Relaxed structures: Sc on ZnTe(001)

The contact is strained to fit the semiconductor's face, in one or more orientations, and the learned potential PET-MAD chose the terminations. DFT then relaxed each cell, with the semiconductor's middle held.

A periodic cell with two interfaces (Sc83Te54Zn46), relaxed in r2SCAN:
183
Lattice="4.3237 8.6474 0 -8.6474 8.6474 0 -0.6888 -2.4011 43.7137" pbc="T T T"
Zn -2.162 2.162 0.764
Zn -6.486 6.486 0.764
Zn -2.162 6.486 0.764
Zn 2.162 6.486 0.764
Zn -6.486 10.809 0.764
Zn -2.162 10.809 0.764
Te -2.162 4.324 2.293
Te 2.162 4.324 2.293
Te -6.486 8.647 2.293
Te -2.162 8.647 2.293
Te 2.162 8.647 2.293
Te -2.162 12.971 2.293
Zn 0 0 3.822
Zn -4.324 4.324 3.822
Zn 0 4.324 3.822
Zn -4.324 8.647 3.822
Zn 0 8.647 3.822
Zn -4.324 12.971 3.822
Te 0 2.162 5.35
Te -4.324 6.486 5.35
Te 0 6.486 5.35
Te -4.324 10.809 5.35
Te 0 10.809 5.35
Te -4.324 15.133 5.35
Zn -2.151 2.958 6.673
Zn -2.19 5.454 6.732
Zn -2.169 11.496 6.703
Zn -6.499 6.723 6.898
Zn 2.168 6.91 7.027
Zn -6.494 10.885 6.993
Zn -6.159 8.72 8.271
Zn -2.108 13.346 8.357
Zn -2.224 10.7 9.046
Te -0.225 1.025 9.418
Te 0.208 5.211 9.396
Te 0.31 9.728 9.5
Sc -2.116 3.451 9.595
Te -4.112 5.436 9.591
Sc 2.225 7.358 9.712
Sc -6.534 11.608 9.739
Te -4.508 13.744 9.719
Te -4.377 9.652 10.241
Sc -0.334 0.9 12.242
Sc -0.087 5.318 12.254
Sc 0.295 9.69 12.315
Sc -3.73 5.422 12.364
Sc -4.199 13.433 12.566
Te -2.084 3.124 12.711
Te 1.65 3.054 12.68
Te -7.02 7.443 12.693
Te 2.19 7.238 12.813
Te -1.688 7.656 12.814
Sc -4.397 8.61 12.977
Te -1.583 12.1 13.012
Zn -4.865 10.986 14.2
Sc -7.33 9.71 15.027
Sc -5.719 6.335 15.064
Sc 2.208 9.576 15.07
Sc -3.947 3.656 15.203
Sc -0.628 3.844 15.206
Sc 2.417 4.538 15.19
Sc 0.379 7.001 15.164
Sc -1.452 9.618 15.181
Sc -4.469 15.674 15.151
Sc -2.733 6.62 15.386
Sc -3.165 12.409 15.565
Sc -4.529 9.108 15.991
Sc -0.42 1.921 17.692
Sc 2.411 7.743 17.721
Sc -5.88 11.051 17.738
Sc -5.514 4.745 17.827
Sc -0.952 7.731 17.847
Sc -7.118 7.873 17.759
Sc 0.583 10.508 17.775
Sc -2.274 4.706 17.87
Sc 0.896 4.97 17.851
Sc -2.652 10.529 18.046
Sc -4.404 13.752 18.018
Sc -4.016 7.422 18.273
Sc -2.092 1.012 20.431
Sc -0.633 3.823 20.404
Sc -7.469 9.72 20.448
Sc -3.946 3.809 20.452
Sc 0.818 6.794 20.451
Sc -4.348 9.573 20.472
Sc -1.05 9.584 20.527
Sc -2.873 12.434 20.518
Sc -6.059 12.636 20.532
Sc -4.604 15.559 20.47
Sc -5.782 6.59 20.631
Sc -2.392 6.649 20.603
Sc -4.056 7.691 23.047
Sc -0.443 1.999 23.1
Sc -2.289 4.771 23.068
Sc 0.944 4.894 23.055
Sc -0.788 7.717 23.119
Sc 2.485 7.756 23.109
Sc -2.648 10.576 23.116
Sc -5.818 10.742 23.102
Sc -4.344 13.662 23.087
Sc -5.522 4.762 23.214
Sc -7.25 7.905 23.161
Sc 0.616 10.572 23.16
Sc -2.397 6.605 25.547
Sc -5.675 6.707 25.647
Sc 0.85 6.791 25.625
Sc -6.054 12.761 25.586
Sc -1.086 9.565 25.749
Sc -2.058 0.956 25.761
Sc -3.974 3.828 25.772
Sc -0.705 3.907 25.785
Sc -4.325 9.474 25.782
Sc -7.461 9.865 25.751
Sc -2.924 12.328 25.913
Sc -4.442 15.541 25.856
Zn -3.766 7.45 27.693
Zn -4.13 13.823 28.04
Sc -0.731 7.528 28.132
Sc -3.761 1.877 28.196
Sc -5.473 11.248 28.18
Sc 0.898 4.813 28.279
Sc -5.657 5.088 28.342
Sc -0.42 1.984 28.355
Sc -2.399 4.791 28.444
Sc 2.544 7.624 28.435
Sc -6.779 8.198 28.414
Sc -2.521 10.27 28.503
Zn -4.36 7.009 29.989
Te -4.71 3.602 30.549
Te -5.68 13.501 30.454
Zn -6.836 6.421 30.644
Te -0.118 -0.026 30.65
Te -0.841 3.891 30.735
Te -0.689 8.749 30.741
Te -4.552 9.775 30.654
Sc 1.529 2.351 31.038
Sc -2.52 1.586 31.133
Sc 0.591 6.278 31.113
Sc -3.174 12.397 31.415
Zn -2.674 8.539 32.639
Te -7.142 6.068 33.428
Te -2.862 6.137 33.508
Te -2.812 2.004 33.866
Te 1.441 6.628 33.874
Te -7.12 10.394 33.884
Te -2.78 10.774 33.866
Zn 1.232 4.183 34.445
Zn -5.009 6.217 35.076
Zn -4.81 14.945 35.153
Zn -0.922 6.427 35.262
Zn -0.75 1.831 35.367
Zn -4.899 10.522 35.412
Zn -0.606 10.651 35.369
Te -0.655 4.142 36.761
Te -4.999 4.175 36.826
Te -5.007 8.318 36.795
Te -5.012 12.783 36.785
Te -0.659 -0.302 36.852
Te -0.712 8.475 36.866
Zn -2.851 4.084 38.363
Zn 1.473 4.084 38.363
Zn -7.174 8.408 38.363
Zn -2.851 8.408 38.363
Zn 1.473 8.408 38.363
Zn -2.851 12.732 38.363
Te -2.851 1.923 39.892
Te -7.174 6.246 39.892
Te -2.851 6.246 39.892
Te 1.473 6.246 39.892
Te -7.174 10.57 39.892
Te -2.851 10.57 39.892
Zn -0.689 1.923 41.421
Zn -5.012 6.246 41.421
Zn -0.689 6.246 41.421
Zn -5.012 10.57 41.421
Zn -0.689 10.57 41.421
Zn -5.012 14.894 41.421
Te -0.689 -0.239 42.949
Te -5.012 4.084 42.949
Te -0.689 4.084 42.949
Te -5.012 8.408 42.949
Te -0.689 8.408 42.949
Te -5.012 12.732 42.949
